Relaxed surfaces of TaPd2Pt (I4/mmm)

Miller indices refer to the conventional cell with roughly a = 3.9 Å, c = 8.2 Å. A slab's termination, or an adsorbate's site, needn't be the most stable one. Unless it was free, the lattice is the bulk crystal's, which may come from another functional.

A (112) slab (8 Pd, 4 Pt and 4 Ta atoms), relaxed in r2SCAN:
16
Lattice="4.9054 0 0 0 5.4941 0 0 0 21.7277" pbc="T T F"
Pt 1.506 0 7.403
Pd 4.007 1.356 7.435
Pd 4.007 4.138 7.435
Ta 1.545 2.747 7.654
Ta 0.047 0 9.575
Pt 0.016 2.747 9.697
Pd 2.489 1.373 9.76
Pd 2.489 4.121 9.76
Pt 3.351 0 12.031
Pd 0.878 1.374 11.968
Pd 0.878 4.12 11.968
Ta 3.32 2.747 12.153
Ta 1.822 0 14.074
Pd 4.265 1.391 14.292
Pt 1.861 2.747 14.325
Pd 4.265 4.103 14.292

A (112) slab with H added as an adsorbate (1 H, 16 Pd, 8 Pt and 8 Ta atoms), relaxed in r2SCAN with the first 16 atoms held:
33
Lattice="4.9054 5.4941 0 -4.9054 5.4941 0 0 0 21.7277" pbc="T T F"
Pd -0.898 1.356 6.185
Pd -0.898 4.138 6.185
Pt -3.399 5.494 6.153
Pt 1.506 5.494 6.153
Pd -0.898 6.85 6.185
Pd -0.898 9.632 6.185
Ta 1.545 2.747 6.404
Ta 1.545 8.241 6.404
Ta -4.858 5.494 8.325
Ta 0.047 5.494 8.325
Pt 0.016 2.747 8.447
Pt 0.016 8.241 8.447
Pd -2.416 4.121 8.51
Pd 2.489 4.121 8.51
Pd -2.416 6.867 8.51
Pd 2.489 6.867 8.51
Pd 0.883 1.368 10.734
Pd 0.886 4.118 10.715
Pt -1.515 5.494 10.749
Pd 0.886 6.87 10.715
Pd 0.883 9.62 10.734
Pt 3.353 5.494 10.76
Ta -1.576 2.752 10.902
Ta -1.576 8.236 10.902
Ta 1.849 5.494 12.821
Ta -3.05 5.494 12.867
Pt 1.863 2.76 13.048
Pd -0.642 4.107 13.04
Pd -0.642 6.881 13.04
Pt 1.863 8.228 13.048
Pd -0.651 1.381 13.06
Pd -0.651 9.607 13.06
H -4.61 5.494 14.035

A (112) slab with H added as an adsorbate (1 H, 16 Pd, 8 Pt and 8 Ta atoms), relaxed in r2SCAN with the first 16 atoms held:
33
Lattice="4.9054 5.4941 0 -4.9054 5.4941 0 0 0 21.7277" pbc="T T F"
Pd -0.898 1.356 6.185
Pd -0.898 4.138 6.185
Pt -3.399 5.494 6.153
Pt 1.506 5.494 6.153
Pd -0.898 6.85 6.185
Pd -0.898 9.632 6.185
Ta 1.545 2.747 6.404
Ta 1.545 8.241 6.404
Ta -4.858 5.494 8.325
Ta 0.047 5.494 8.325
Pt 0.016 2.747 8.447
Pt 0.016 8.241 8.447
Pd -2.416 4.121 8.51
Pd 2.489 4.121 8.51
Pd -2.416 6.867 8.51
Pd 2.489 6.867 8.51
Pd 0.898 1.38 10.727
Pd 0.898 4.114 10.727
Pd 0.889 6.868 10.72
Pd 0.889 9.614 10.72
Pt -1.543 5.498 10.784
Pt 3.362 5.49 10.784
Ta -1.566 2.747 10.89
Ta -1.578 8.241 10.873
Ta -3.092 5.46 12.816
Ta 1.814 5.529 12.816
Pd -0.626 1.39 13.034
Pd -0.626 4.104 13.034
Pd -0.615 6.879 13.043
Pd -0.615 9.603 13.043
Pt 1.861 2.747 13.111
Pt 1.886 8.241 13.077
H -1.633 8.241 14.075

A (112) slab with H added as an adsorbate (1 H, 16 Pd, 8 Pt and 8 Ta atoms), relaxed in r2SCAN with the first 16 atoms held:
33
Lattice="4.9054 5.4941 0 -4.9054 5.4941 0 0 0 21.7277" pbc="T T F"
Pd -0.898 1.356 6.185
Pd -0.898 4.138 6.185
Pt -3.399 5.494 6.153
Pt 1.506 5.494 6.153
Pd -0.898 6.85 6.185
Pd -0.898 9.632 6.185
Ta 1.545 2.747 6.404
Ta 1.545 8.241 6.404
Ta -4.858 5.494 8.325
Ta 0.047 5.494 8.325
Pt 0.016 2.747 8.447
Pt 0.016 8.241 8.447
Pd -2.416 4.121 8.51
Pd 2.489 4.121 8.51
Pd -2.416 6.867 8.51
Pd 2.489 6.867 8.51
Pd 0.881 1.372 10.709
Pd 0.88 4.125 10.714
Pd 0.878 6.874 10.716
Pd 0.883 9.621 10.73
Pt -1.544 5.49 10.774
Pt 3.369 5.481 10.768
Ta -1.588 2.744 10.908
Ta -1.586 8.236 10.895
Ta 1.835 5.531 12.816
Ta -3.081 5.541 12.852
Pd -0.639 1.402 13.03
Pd -0.624 4.112 13.032
Pd -0.671 6.881 13.037
Pt 1.844 2.732 13.067
Pt 1.849 8.206 13.106
Pd -0.689 9.623 13.07
H 0.987 9.646 14.02

A (112) slab with N added as an adsorbate (1 N, 16 Pd, 8 Pt and 8 Ta atoms), relaxed in r2SCAN with the first 16 atoms held:
33
Lattice="4.9054 5.4941 0 -4.9054 5.4941 0 0 0 21.7277" pbc="T T F"
Pd -0.898 1.356 6.185
Pd -0.898 4.138 6.185
Pt -3.399 5.494 6.153
Pt 1.506 5.494 6.153
Pd -0.898 6.85 6.185
Pd -0.898 9.632 6.185
Ta 1.545 2.747 6.404
Ta 1.545 8.241 6.404
Ta -4.858 5.494 8.325
Ta 0.047 5.494 8.325
Pt 0.016 2.747 8.447
Pt 0.016 8.241 8.447
Pd -2.416 4.121 8.51
Pd 2.489 4.121 8.51
Pd -2.416 6.867 8.51
Pd 2.489 6.867 8.51
Pd 0.881 1.377 10.74
Pd 0.879 4.129 10.709
Pd 0.88 6.875 10.699
Pd 0.878 9.63 10.687
Pt -1.519 5.51 10.758
Pt 3.381 5.521 10.763
Ta -1.581 2.766 10.891
Ta -1.575 8.263 10.895
Ta 1.84 5.489 12.805
Ta -3.044 5.363 12.916
Pd -0.578 6.857 13.03
Pd -0.595 9.59 12.994
Pd -0.732 1.378 13.13
Pt 1.919 2.888 13.149
Pd -0.669 4.108 13.063
Pt 1.84 8.206 13.059
N -3.755 6.734 13.992

A (112) slab with N added as an adsorbate (1 N, 16 Pd, 8 Pt and 8 Ta atoms), relaxed in r2SCAN with the first 16 atoms held:
33
Lattice="4.9054 5.4941 0 -4.9054 5.4941 0 0 0 21.7277" pbc="T T F"
Pd -0.898 1.356 6.185
Pd -0.898 4.138 6.185
Pt -3.399 5.494 6.153
Pt 1.506 5.494 6.153
Pd -0.898 6.85 6.185
Pd -0.898 9.632 6.185
Ta 1.545 2.747 6.404
Ta 1.545 8.241 6.404
Ta -4.858 5.494 8.325
Ta 0.047 5.494 8.325
Pt 0.016 2.747 8.447
Pt 0.016 8.241 8.447
Pd -2.416 4.121 8.51
Pd 2.489 4.121 8.51
Pd -2.416 6.867 8.51
Pd 2.489 6.867 8.51
Pd 0.887 1.378 10.728
Pd 0.879 4.126 10.717
Pd 0.847 6.873 10.654
Pd 0.854 9.607 10.737
Pt -1.529 5.474 10.772
Pt 3.353 5.473 10.761
Ta -1.586 2.723 10.888
Ta -1.593 8.213 10.879
Ta -3.071 5.473 12.822
Ta 1.871 5.559 12.935
Pd -0.659 1.377 13.02
Pd -0.683 4.096 13.038
Pd -0.575 6.842 13.018
Pt 1.84 2.59 13.091
Pt 1.851 8.244 13.06
Pd -0.55 9.573 13.138
N 2.442 4.236 14.117
